Relaxed structures: TaPd2

In TaPd2, every Ta atom was replaced by Nb, Mo or W. Each began in the structure of TaPd2, and the atoms and the lattice relaxed within its symmetry.

TaPd2 (I4/mmm), relaxed in TM (VASP):
{"group": "I4/mmm", "cell": {"a": 3.338, "c": 8.427}, "sites": [["Pd", "4e", 0, 0, 0.3367], ["Ta", "2a", 0, 0, 0]]}

NbPd2 (I4/mmm), relaxed in TM (VASP):
{"group": "I4/mmm", "cell": {"a": 3.346, "c": 8.427}, "sites": [["Nb", "2a", 0, 0, 0], ["Pd", "4e", 0, 0, 0.3359]]}

MoPd2 (I4/mmm), unstable to distortion according to a learned potential, relaxed in r2SCAN (our DFT code):
{"group": "I4/mmm", "cell": {"a": 3.299, "c": 8.316}, "sites": [["Mo", "2a", 0, 0, 0], ["Pd", "4e", 0, 0, 0.3334]]}

MoPd2 (I4/mmm), unstable to distortion according to a learned potential, relaxed in PBEsol (our DFT code):
{"group": "I4/mmm", "cell": {"a": 3.281, "c": 8.255}, "sites": [["Mo", "2a", 0, 0, 0], ["Pd", "4e", 0, 0, 0.3331]]}

MoPd2 (I4/mmm), unstable to distortion according to a learned potential, relaxed in TM (VASP):
{"group": "I4/mmm", "cell": {"a": 3.285, "c": 8.326}, "sites": [["Mo", "2a", 0, 0, 0], ["Pd", "4e", 0, 0, 0.3329]]}

WPd2 (I4/mmm), unstable to distortion according to a learned potential, relaxed in PBEsol (our DFT code):
{"group": "I4/mmm", "cell": {"a": 3.285, "c": 8.249}, "sites": [["Pd", "4e", 0, 0, 0.333], ["W", "2a", 0, 0, 0]]}

WPd2 (I4/mmm), unstable to distortion according to a learned potential, relaxed in TM (VASP):
{"group": "I4/mmm", "cell": {"a": 3.288, "c": 8.312}, "sites": [["Pd", "4e", 0, 0, 0.3327], ["W", "2a", 0, 0, 0]]}

MoPd2 (I4/mmm), held on the lattice of TaPd2, relaxed in r2SCAN (our DFT code):
{"group": "I4/mmm", "cell": {"a": 3.353, "c": 8.423}, "sites": [["Mo", "2a", 0, 0, 0], ["Pd", "4e", 0, 0, 0.3339]]}

MoPd2 (I4/mmm), held on the lattice of TaPd2, relaxed in PBEsol (our DFT code):
{"group": "I4/mmm", "cell": {"a": 3.335, "c": 8.374}, "sites": [["Mo", "2a", 0, 0, 0], ["Pd", "4e", 0, 0, 0.3337]]}

MoPd2 (I4/mmm), held on the lattice of TaPd2, relaxed in TM (VASP):
{"group": "I4/mmm", "cell": {"a": 3.338, "c": 8.428}, "sites": [["Mo", "2a", 0, 0, 0], ["Pd", "4e", 0, 0, 0.3333]]}
